Relaxed structures: P42/mnm GeO2(100) on R3c LiNbO3(11-20)

3 cells of GeO2(100) on 1 of LiNbO3(11-20), with [011] along [1-10-1]; the film is strained by +4.7% and +2.7% in the plane and −3.4% along its normal. The learned potential PET-MAD placed the film on the substrate, for up to three pairs of terminations. DFT then relaxed up to 6 Å on each side of the interface, with the rest of the substrate held and the rest of the film rigid, and the same atoms of each slab alone.

The interface (24 Ge, 16 Li, 16 Nb and 96 O atoms), relaxed in r2SCAN+rVV10:
152
Lattice="5.4703 0 0 0.6924 7.4553 0 0 0 50.4" pbc="T T F"
O 4.745 6.531 6.673
O 2.467 2.186 6.799
O 0.582 4.113 6.906
Li 2.831 0.301 7.415
Li 3.527 3.794 7.441
Nb 0.654 5.929 7.586
O 0.73 0.363 7.745
Nb 0.922 2.321 7.714
O 2.706 5.439 8.435
O 4.518 2.683 8.646
O 1.706 2.798 9.339
O 5.454 5.618 9.284
O 3.28 0.341 9.47
Nb 3.5 5.818 10.073
Nb 3.397 2.082 10.153
Li 5.73 3.826 10.232
Li 6.033 7.361 10.306
O 3.704 4.102 10.814
O 5.143 1.732 11.082
O 2.115 6.504 11.122
O 4.901 6.462 11.73
O 2.432 1.812 11.806
O 0.981 4.075 12.06
Li 2.739 0.002 12.724
Nb 0.548 2.104 12.724
Li 3.085 3.73 12.724
Nb 0.894 5.832 12.724
O 0.635 0.347 13.387
O 2.791 5.518 13.626
O 4.56 2.759 13.714
O 1.825 2.759 14.29
O 5.526 5.518 14.377
O 3.37 0.347 14.616
Li 0.004 0.002 15.28
Nb 3.283 2.104 15.28
Li 0.35 3.73 15.28
Nb 3.63 5.832 15.28
O 3.716 4.075 15.944
O 5.18 1.791 16.183
O 2.171 6.486 16.27
O 4.906 6.486 16.846
O 2.445 1.791 16.934
O 0.981 4.075 17.173
Li 2.739 0.002 17.836
Nb 0.548 2.104 17.836
Li 3.085 3.73 17.836
Nb 0.894 5.832 17.836
O 0.635 0.347 18.5
O 2.791 5.518 18.739
O 4.56 2.759 18.826
O 1.825 2.759 19.402
O 5.526 5.518 19.49
O 3.37 0.347 19.729
Li 0.004 0.002 20.392
Nb 3.283 2.104 20.392
Li 0.35 3.73 20.392
Nb 3.63 5.832 20.392
O 3.716 4.075 21.056
O 5.165 1.808 21.301
O 2.188 6.483 21.398
O 4.911 6.469 21.953
O 2.423 1.776 22.051
O 0.988 4.08 22.27
Nb 0.594 2.114 22.931
Li 3.084 3.858 22.92
Li 3.388 7.349 22.89
Nb 0.873 5.814 23.006
O 0.567 0.37 23.605
O 4.533 2.833 23.922
O 2.749 5.531 23.918
O 1.738 2.784 24.512
O 5.456 5.506 24.6
O 3.247 0.332 24.707
Nb 3.333 2.073 25.265
Li 0.112 0.065 25.529
Nb 3.62 5.879 25.594
Li 5.774 3.486 25.742
O 3.618 4.125 26.326
O 4.99 1.683 26.383
O 2.166 6.573 26.511
O 4.983 6.704 27.009
O 2.594 1.851 27.089
O 1.1 4.263 27.168
Ge 4.24 1.027 27.937
Ge 1.015 5.927 27.905
Ge 2.554 3.521 27.979
O 0.291 0.236 28.723
O 4.141 2.761 28.759
O 2.61 5.233 28.793
O 3.012 0.249 29.158
O 1.391 2.712 29.226
O 5.29 5.22 29.214
Ge 1.479 1.014 30.038
Ge 3.78 5.996 30.049
Ge 5.344 3.505 30.052
O 5.423 1.787 30.895
O 3.853 4.292 30.926
O 2.264 6.787 30.902
O 2.703 1.798 31.301
O 1.115 4.292 31.3
O 4.994 6.781 31.296
Ge 4.216 1.019 32.162
Ge 2.623 3.504 32.162
Ge 1.031 5.989 32.162
O 0.254 0.236 33.029
O 4.132 2.721 33.029
O 2.539 5.206 33.029
O 2.989 0.236 33.419
O 1.397 2.721 33.419
O 5.274 5.206 33.419
Ge 1.482 1.018 34.287
Ge 5.359 3.503 34.287
Ge 3.767 5.988 34.287
O 5.443 1.802 35.154
O 3.851 4.287 35.154
O 2.258 6.772 35.154
O 2.708 1.803 35.544
O 1.115 4.288 35.544
O 4.992 6.773 35.544
Ge 4.216 1.019 36.41
Ge 2.623 3.504 36.41
Ge 1.031 5.989 36.41
O 0.254 0.236 37.278
O 4.132 2.721 37.278
O 2.539 5.206 37.278
O 2.989 0.236 37.668
O 1.397 2.721 37.668
O 5.274 5.206 37.668
Ge 1.482 1.018 38.535
Ge 5.359 3.503 38.535
Ge 3.767 5.988 38.535
O 5.452 1.811 39.41
O 3.859 4.296 39.41
O 2.266 6.781 39.41
O 2.716 1.811 39.784
O 1.124 4.296 39.784
O 5.001 6.782 39.784
Ge 4.213 1.016 40.653
Ge 2.62 3.501 40.653
Ge 1.027 5.986 40.653
O 0.285 0.252 41.508
O 4.163 2.737 41.508
O 2.571 5.222 41.508
O 3.113 0.309 41.977
O 1.52 2.794 41.977
O 5.398 5.279 41.977
Ge 1.407 0.966 42.776
Ge 5.284 3.451 42.776
Ge 3.691 5.936 42.776
O 0.205 1.948 43.745
O 4.083 4.434 43.745
O 2.49 6.919 43.745

The strained slab of P42/mnm GeO2(100) alone (24 Ge and 48 O atoms), relaxed in r2SCAN+rVV10:
72
Lattice="5.4703 0 0 0.6924 7.4553 0 0 0 30.24" pbc="T T F"
O 2.945 1.958 6.724
O 1.352 4.442 6.723
O 5.229 6.928 6.723
Ge 4.146 0.975 7.692
Ge 2.554 3.46 7.692
Ge 0.96 5.945 7.692
O 0.382 0.317 8.491
O 4.261 2.803 8.491
O 2.666 5.287 8.492
O 3.027 0.259 8.96
O 1.435 2.745 8.961
O 5.311 5.23 8.96
Ge 1.484 1.023 9.815
Ge 5.362 3.509 9.815
Ge 3.768 5.993 9.815
O 5.459 1.819 10.684
O 3.866 4.304 10.685
O 2.273 6.789 10.685
O 2.723 1.818 11.058
O 1.131 4.303 11.059
O 5.008 6.788 11.059
Ge 4.224 1.026 11.934
Ge 2.631 3.511 11.934
Ge 1.039 5.996 11.934
O 0.262 0.243 12.802
O 4.14 2.728 12.802
O 2.547 5.213 12.802
O 2.997 0.243 13.192
O 1.405 2.728 13.192
O 5.282 5.213 13.192
Ge 1.49 1.025 14.059
Ge 5.367 3.51 14.059
Ge 3.775 5.995 14.059
O 5.451 1.809 14.926
O 3.859 4.294 14.926
O 2.266 6.779 14.926
O 2.716 1.81 15.316
O 1.123 4.295 15.316
O 5 6.78 15.316
Ge 4.224 1.026 16.182
Ge 2.631 3.511 16.182
Ge 1.039 5.996 16.182
O 0.262 0.243 17.05
O 4.14 2.728 17.05
O 2.547 5.213 17.05
O 2.997 0.243 17.44
O 1.405 2.728 17.44
O 5.282 5.213 17.44
Ge 1.49 1.025 18.307
Ge 5.367 3.51 18.307
Ge 3.775 5.995 18.307
O 5.46 1.818 19.182
O 3.867 4.303 19.182
O 2.274 6.788 19.182
O 2.724 1.819 19.556
O 1.132 4.304 19.556
O 5.009 6.789 19.556
Ge 4.221 1.023 20.425
Ge 2.628 3.508 20.425
Ge 1.035 5.994 20.425
O 0.294 0.259 21.28
O 4.171 2.744 21.28
O 2.579 5.229 21.28
O 3.121 0.316 21.749
O 1.528 2.801 21.749
O 5.406 5.286 21.749
Ge 1.415 0.973 22.548
Ge 5.292 3.458 22.548
Ge 3.699 5.943 22.548
O 0.213 1.956 23.517
O 4.091 4.441 23.517
O 2.498 6.926 23.517

The interface (24 Ge, 16 Li, 16 Nb and 96 O atoms), relaxed in r2SCAN+rVV10:
152
Lattice="5.4703 0 0 0.6924 7.4553 0 0 0 51.2" pbc="T T F"
O 4.634 2.167 6.623
O 4.815 6.324 7.28
O 1.183 4.056 7.509
Nb 0.298 2.277 7.917
O 0.869 0.359 8.113
Nb 0.796 5.881 8.158
Li 3.474 7.313 8.249
Li 2.99 3.81 8.369
O 2.825 5.597 9.099
O 4.559 2.819 9.23
O 1.863 2.665 9.687
O 5.57 5.579 9.852
O 3.444 0.346 10.076
Nb 3.254 2.105 10.75
Li 0.363 3.649 10.7
Nb 3.614 5.847 10.764
Li 6.062 7.437 10.912
O 3.695 4.085 11.403
O 5.201 1.8 11.66
O 2.165 6.519 11.747
O 4.912 6.498 12.325
O 2.447 1.79 12.411
O 0.981 4.075 12.654
Li 2.739 0.002 13.317
Nb 0.548 2.104 13.317
Li 3.085 3.73 13.317
Nb 0.894 5.832 13.317
O 0.635 0.347 13.981
O 2.791 5.518 14.22
O 4.56 2.759 14.307
O 1.825 2.759 14.884
O 5.526 5.518 14.971
O 3.37 0.347 15.21
Li 0.004 0.002 15.874
Nb 3.283 2.104 15.874
Li 0.35 3.73 15.874
Nb 3.63 5.832 15.874
O 3.716 4.075 16.537
O 5.18 1.791 16.776
O 2.171 6.486 16.864
O 4.906 6.486 17.44
O 2.445 1.791 17.527
O 0.981 4.075 17.766
Li 2.739 0.002 18.43
Nb 0.548 2.104 18.43
Li 3.085 3.73 18.43
Nb 0.894 5.832 18.43
O 0.635 0.347 19.093
O 2.791 5.518 19.332
O 4.56 2.759 19.42
O 1.825 2.759 19.996
O 5.526 5.518 20.083
O 3.37 0.347 20.322
Li 0.004 0.002 20.986
Nb 3.283 2.104 20.986
Li 0.35 3.73 20.986
Nb 3.63 5.832 20.986
O 3.716 4.075 21.65
O 5.17 1.801 21.89
O 2.17 6.461 21.999
O 2.429 1.782 22.611
O 4.896 6.49 22.59
O 0.926 4.109 22.874
Li 3.059 3.67 23.548
Nb 0.902 5.852 23.548
Li 2.737 0.04 23.564
Nb 0.519 2.087 23.567
O 0.694 0.341 24.186
O 2.803 5.494 24.531
O 4.527 2.614 24.62
O 1.834 2.867 24.942
O 5.6 5.506 25.259
O 3.384 0.365 25.458
Nb 3.097 2.064 26.095
Nb 3.808 5.697 26.069
Li 0.447 3.545 26.195
O 3.897 3.933 26.738
Li 1.141 7.431 26.847
O 1.135 1.774 27.064
O 2.756 6.559 27.396
O 5.217 6.403 27.801
O 3.398 1.528 27.945
O 1.27 4.12 27.887
Ge 1.482 2.428 28.713
Ge 3.815 7.318 28.735
Ge 5.517 4.925 28.884
O 1.601 0.671 29.572
O 5.382 3.096 29.57
O 3.907 5.569 29.624
O 4.359 0.594 30.039
O 2.718 3.142 29.984
O 1.212 5.669 30.059
Ge 4.243 2.324 30.843
Ge 2.716 4.834 30.892
Ge 1.124 7.365 30.901
O 0.319 1.58 31.747
O 4.186 4.027 31.747
O 2.634 6.556 31.742
O 3.049 1.565 32.12
O 1.468 4.058 32.125
O 5.349 6.531 32.137
Ge 1.552 2.355 32.996
Ge 5.43 4.84 32.996
Ge 3.837 7.325 32.996
O 1.637 0.653 33.864
O 5.515 3.138 33.864
O 3.922 5.623 33.864
O 4.372 0.653 34.254
O 2.779 3.138 34.254
O 1.187 5.623 34.254
Ge 4.287 2.356 35.121
Ge 2.695 4.841 35.121
Ge 1.102 7.326 35.121
O 0.325 1.571 35.989
O 4.203 4.057 35.989
O 2.61 6.542 35.989
O 3.061 1.571 36.378
O 1.468 4.056 36.378
O 5.346 6.541 36.378
Ge 1.552 2.355 37.245
Ge 5.43 4.84 37.245
Ge 3.837 7.325 37.245
O 1.637 0.653 38.112
O 5.515 3.138 38.112
O 3.922 5.623 38.112
O 4.372 0.653 38.502
O 2.779 3.138 38.502
O 1.187 5.623 38.502
Ge 4.287 2.356 39.37
Ge 2.695 4.841 39.37
Ge 1.102 7.326 39.37
O 0.317 1.563 40.245
O 4.195 4.048 40.245
O 2.602 6.533 40.245
O 3.052 1.562 40.618
O 1.46 4.048 40.618
O 5.337 6.533 40.618
Ge 1.556 2.358 41.488
Ge 5.434 4.843 41.488
Ge 3.841 7.328 41.488
O 1.605 0.636 42.343
O 5.483 3.122 42.343
O 3.891 5.607 42.343
O 4.249 0.58 42.811
O 2.656 3.065 42.811
O 1.063 5.55 42.811
Ge 4.362 2.408 43.61
Ge 2.77 4.893 43.61
Ge 1.177 7.378 43.61
O 5.564 1.425 44.579
O 3.971 3.91 44.579
O 2.378 6.395 44.579
